Relaxed structures from a DFT study of the reaction La* + SnCl4(g) → [1 Sn in La's place, with 1 Cl adsorbed]* + LaCl3(g) at a top La atom (originally bonded to 6 O) on bare hexagonal La2O3(0001)

They can include metastable forms and reference structures, such as a clean host or a free molecule. Learned potentials proposed many of the starting structures, and made any amorphous part.

A slab (1 Cl, 35 La, 54 O and 1 Sn atoms), relaxed in r2SCAN+rVV10 with the first 45 atoms held:
91
Lattice="11.7859 0 0 -5.893 10.2069 0 0 0 30" pbc="T T F"
O 1.963 1.134 6
O 5.891 1.134 6
O 9.82 1.134 6
O -0.001 4.536 6
O 3.927 4.536 6
O 7.856 4.536 6
O -1.966 7.938 6
O 1.963 7.938 6
O 5.891 7.938 6
La -0.001 2.267 6.603
La 3.928 2.267 6.603
La 7.856 2.267 6.603
La -1.965 5.67 6.603
La 1.963 5.67 6.603
La 5.892 5.67 6.603
La -3.93 9.072 6.603
La -0.001 9.072 6.603
La 3.928 9.072 6.603
O 3.926 0 8.106
O 7.855 0 8.106
O 11.784 0 8.106
O 1.962 3.402 8.106
O 5.891 3.402 8.106
O 9.819 3.402 8.106
O -0.002 6.805 8.106
O 3.926 6.805 8.106
O 7.855 6.805 8.106
La 1.96 1.131 9.585
La 5.888 1.131 9.585
La 9.817 1.131 9.585
La -0.005 4.533 9.585
La 3.924 4.533 9.585
La 7.853 4.533 9.585
La -1.969 7.936 9.585
La 1.96 7.936 9.585
La 5.888 7.936 9.585
O -0.004 2.265 10.241
O 3.924 2.265 10.241
O 7.853 2.265 10.241
O -1.968 5.668 10.241
O 1.96 5.668 10.241
O 5.889 5.668 10.241
O -3.933 9.07 10.241
O -0.004 9.07 10.241
O 3.924 9.07 10.241
O 5.885 1.115 12.014
O 9.885 1.155 12.026
O 0.014 4.445 12.02
O 3.982 4.584 12.046
O 7.775 4.554 11.982
O 1.91 7.968 11.999
O 5.873 7.883 12.052
O -1.943 7.99 12.057
O 1.932 1.113 12.175
La -1.982 5.639 12.643
La 3.944 2.283 12.695
La 7.878 2.266 12.668
La 1.934 5.674 12.668
La 5.937 5.661 12.701
La -3.956 9.01 12.724
La 0.01 9.1 12.707
La 3.885 9.094 12.708
La -0.02 2.268 12.773
O 8.027 0.289 14.113
O 9.572 3.578 14.146
O -0.129 6.47 14.114
O -3.712 6.751 14.114
O 2.257 3.628 14.227
O 4.046 0.08 14.26
O 5.864 3.219 14.255
O 3.434 7.019 14.259
O 5.765 9.835 14.283
O 0.01 2.317 15.442
La 5.96 1.158 15.634
La -0.019 4.632 15.639
La -1.884 7.807 15.551
La 2.031 1.055 15.738
La 3.895 4.454 15.724
La 7.901 4.532 15.653
Sn 2.145 7.742 15.686
La 9.745 1.064 15.757
O 0.437 8.771 15.781
O 5.83 5.76 15.905
La 5.871 8.109 15.911
O -3.753 8.973 16.128
O 3.946 2.226 16.414
O 7.861 2.276 16.389
O -1.958 5.655 16.406
O 1.946 5.891 16.42
O 3.581 8.903 16.384
Cl 0.001 0.285 17.843

A slab (1 Cl, 35 La, 54 O and 1 Sn atoms), relaxed in r2SCAN+rVV10 with the first 45 atoms held:
91
Lattice="11.7859 0 0 -5.893 10.2069 0 0 0 30" pbc="T T F"
O 1.963 1.134 6
O 5.891 1.134 6
O 9.82 1.134 6
O -0.001 4.536 6
O 3.927 4.536 6
O 7.856 4.536 6
O -1.966 7.938 6
O 1.963 7.938 6
O 5.891 7.938 6
La -0.001 2.267 6.603
La 3.928 2.267 6.603
La 7.856 2.267 6.603
La -1.965 5.67 6.603
La 1.963 5.67 6.603
La 5.892 5.67 6.603
La -3.93 9.072 6.603
La -0.001 9.072 6.603
La 3.928 9.072 6.603
O 3.926 0 8.106
O 7.855 0 8.106
O 11.784 0 8.106
O 1.962 3.402 8.106
O 5.891 3.402 8.106
O 9.819 3.402 8.106
O -0.002 6.805 8.106
O 3.926 6.805 8.106
O 7.855 6.805 8.106
La 1.96 1.131 9.585
La 5.888 1.131 9.585
La 9.817 1.131 9.585
La -0.005 4.533 9.585
La 3.924 4.533 9.585
La 7.853 4.533 9.585
La -1.969 7.936 9.585
La 1.96 7.936 9.585
La 5.888 7.936 9.585
O -0.004 2.265 10.241
O 3.924 2.265 10.241
O 7.853 2.265 10.241
O -1.968 5.668 10.241
O 1.96 5.668 10.241
O 5.889 5.668 10.241
O -3.933 9.07 10.241
O -0.004 9.07 10.241
O 3.924 9.07 10.241
O 9.834 1.088 11.997
O 5.828 1.154 12.005
O 3.913 4.469 12.004
O 2.012 7.966 11.974
O 5.859 7.971 11.996
O 7.869 4.542 12.055
O -0.012 4.555 12.112
O -1.955 7.919 12.113
O 1.97 1.136 12.159
La 7.849 2.245 12.682
La -0.054 2.265 12.708
La 3.947 2.279 12.696
La -2.004 5.647 12.696
La 2.018 5.704 12.709
La 5.869 5.674 12.682
La -3.96 9.027 12.708
La 0.055 9.103 12.709
La 3.92 9.067 12.716
O 7.69 0.272 14.118
O 4.077 6.522 14.116
O 9.775 3.03 14.209
O 7.51 6.95 14.209
O 5.916 3.42 14.262
O 1.868 3.578 14.35
O 0.596 7.15 14.273
O -1.856 10.034 14.35
O 5.82 10.161 14.255
O -1.81 5.76 15.046
La 1.92 1.109 15.683
La 5.932 1.128 15.72
La 9.728 1.149 15.668
La 7.844 4.529 15.728
La 3.945 4.571 15.718
La 5.861 7.852 15.67
La 0.038 4.505 15.781
Sn 1.756 7.817 15.783
La -1.969 7.987 15.781
O 3.473 8.809 15.915
O 3.897 2.248 16.211
O -0.021 2.249 16.329
O -3.954 9.064 16.328
O 7.833 2.304 16.389
O 5.913 5.632 16.39
O 1.959 5.928 16.437
O 0.222 8.939 16.439
Cl -2.086 5.603 17.91

A slab (1 Cl, 35 La, 54 O and 1 Sn atoms), relaxed in r2SCAN+rVV10 with the first 45 atoms held:
91
Lattice="11.7859 0 0 -5.893 10.2069 0 0 0 30" pbc="T T F"
O 1.963 1.134 6
O 5.891 1.134 6
O 9.82 1.134 6
O -0.001 4.536 6
O 3.927 4.536 6
O 7.856 4.536 6
O -1.966 7.938 6
O 1.963 7.938 6
O 5.891 7.938 6
La -0.001 2.267 6.603
La 3.928 2.267 6.603
La 7.856 2.267 6.603
La -1.965 5.67 6.603
La 1.963 5.67 6.603
La 5.892 5.67 6.603
La -3.93 9.072 6.603
La -0.001 9.072 6.603
La 3.928 9.072 6.603
O 3.926 0 8.106
O 7.855 0 8.106
O 11.784 0 8.106
O 1.962 3.402 8.106
O 5.891 3.402 8.106
O 9.819 3.402 8.106
O -0.002 6.805 8.106
O 3.926 6.805 8.106
O 7.855 6.805 8.106
La 1.96 1.131 9.585
La 5.888 1.131 9.585
La 9.817 1.131 9.585
La -0.005 4.533 9.585
La 3.924 4.533 9.585
La 7.853 4.533 9.585
La -1.969 7.936 9.585
La 1.96 7.936 9.585
La 5.888 7.936 9.585
O -0.004 2.265 10.241
O 3.924 2.265 10.241
O 7.853 2.265 10.241
O -1.968 5.668 10.241
O 1.96 5.668 10.241
O 5.889 5.668 10.241
O -3.933 9.07 10.241
O -0.004 9.07 10.241
O 3.924 9.07 10.241
O 9.836 1.096 12.034
O 5.835 1.177 11.962
O 3.936 4.465 11.963
O 7.879 4.547 11.998
O 2.012 7.964 12.015
O 5.868 7.971 12.036
O 1.952 1.126 12.093
O -0.023 4.563 12.124
O -1.954 7.906 12.126
La -0.039 2.256 12.714
La 3.917 2.259 12.7
La 7.849 2.258 12.671
La -2.035 5.629 12.683
La 2.051 5.674 12.671
La 5.88 5.667 12.669
La -3.958 9.046 12.714
La 0.048 9.146 12.672
La 3.919 9.069 12.757
O 7.614 0.318 14.087
O 9.737 3.302 14.138
O 4.087 6.432 14.09
O 7.731 6.775 14.136
O 1.976 3.571 14.223
O -1.803 10.134 14.22
O 5.862 10.195 14.22
O 5.913 3.412 14.274
O 0.395 7.032 14.254
O 3.409 8.773 15.54
La 0.067 4.537 15.584
La -1.932 7.996 15.58
La 5.92 1.146 15.697
La 9.741 1.12 15.71
La 7.83 4.519 15.659
La 3.955 4.552 15.695
Sn 1.701 7.787 15.66
La 5.836 7.873 15.704
La 1.843 1.068 15.81
O -1.901 5.707 15.94
O -0.049 2.381 16.125
O -3.858 8.976 16.108
O 3.855 2.225 16.236
O 7.872 2.287 16.383
O 5.918 5.673 16.384
O 1.964 5.936 16.362
O 0.229 8.94 16.363
Cl 5.433 9.935 17.773

A slab (1 Cl, 35 La, 54 O and 1 Sn atoms), relaxed in r2SCAN+rVV10 with the first 45 atoms held:
91
Lattice="11.7859 0 0 -5.893 10.2069 0 0 0 30" pbc="T T F"
O 1.963 1.134 6
O 5.891 1.134 6
O 9.82 1.134 6
O -0.001 4.536 6
O 3.927 4.536 6
O 7.856 4.536 6
O -1.966 7.938 6
O 1.963 7.938 6
O 5.891 7.938 6
La -0.001 2.267 6.603
La 3.928 2.267 6.603
La 7.856 2.267 6.603
La -1.965 5.67 6.603
La 1.963 5.67 6.603
La 5.892 5.67 6.603
La -3.93 9.072 6.603
La -0.001 9.072 6.603
La 3.928 9.072 6.603
O 3.926 0 8.106
O 7.855 0 8.106
O 11.784 0 8.106
O 1.962 3.402 8.106
O 5.891 3.402 8.106
O 9.819 3.402 8.106
O -0.002 6.805 8.106
O 3.926 6.805 8.106
O 7.855 6.805 8.106
La 1.96 1.131 9.585
La 5.888 1.131 9.585
La 9.817 1.131 9.585
La -0.005 4.533 9.585
La 3.924 4.533 9.585
La 7.853 4.533 9.585
La -1.969 7.936 9.585
La 1.96 7.936 9.585
La 5.888 7.936 9.585
O -0.004 2.265 10.241
O 3.924 2.265 10.241
O 7.853 2.265 10.241
O -1.968 5.668 10.241
O 1.96 5.668 10.241
O 5.889 5.668 10.241
O -3.933 9.07 10.241
O -0.004 9.07 10.241
O 3.924 9.07 10.241
O 9.822 1.085 11.983
O 5.835 1.154 11.993
O 3.917 4.471 12
O 2.006 7.972 11.967
O 5.87 7.969 12
O 1.967 1.131 12.136
O -0.017 4.562 12.133
O 7.878 4.552 12.066
O -1.956 7.912 12.13
La -0.064 2.246 12.689
La 7.849 2.249 12.682
La 3.949 2.267 12.689
La -2.002 5.647 12.723
La 2.027 5.717 12.689
La 5.866 5.675 12.682
La -3.958 9.036 12.71
La 0.052 9.109 12.71
La 3.921 9.061 12.717
O 7.686 0.272 14.116
O 4.063 6.557 14.075
O 9.799 3.025 14.184
O 7.546 6.939 14.231
O 0.584 7.132 14.249
O 5.789 10.184 14.229
O 5.892 3.405 14.251
O 1.873 3.548 14.33
O -1.871 10.1 14.321
O -1.797 5.709 15.15
La 1.929 1.128 15.668
La 5.925 1.14 15.718
La 9.727 1.153 15.657
La 0.09 4.47 15.689
La 3.937 4.565 15.701
La 7.825 4.562 15.743
La 5.856 7.857 15.679
Sn 1.742 7.818 15.758
La -2.018 7.983 15.78
O 3.462 8.805 15.911
O 3.898 2.261 16.236
O -0.028 2.261 16.335
O 5.853 5.637 16.346
O -3.988 9.111 16.268
O 7.838 2.321 16.381
O 1.95 5.924 16.409
O 0.202 8.932 16.408
Cl -2.814 6.147 17.955

A molecule (3 Cl and 1 La atoms), relaxed in r2SCAN+rVV10:
4
pbc="F F F"
La -0.155 0.04 0.337
Cl -2.24 -0.354 -1.125
Cl 1.37 -1.998 0.732
Cl 1.025 2.312 0.056
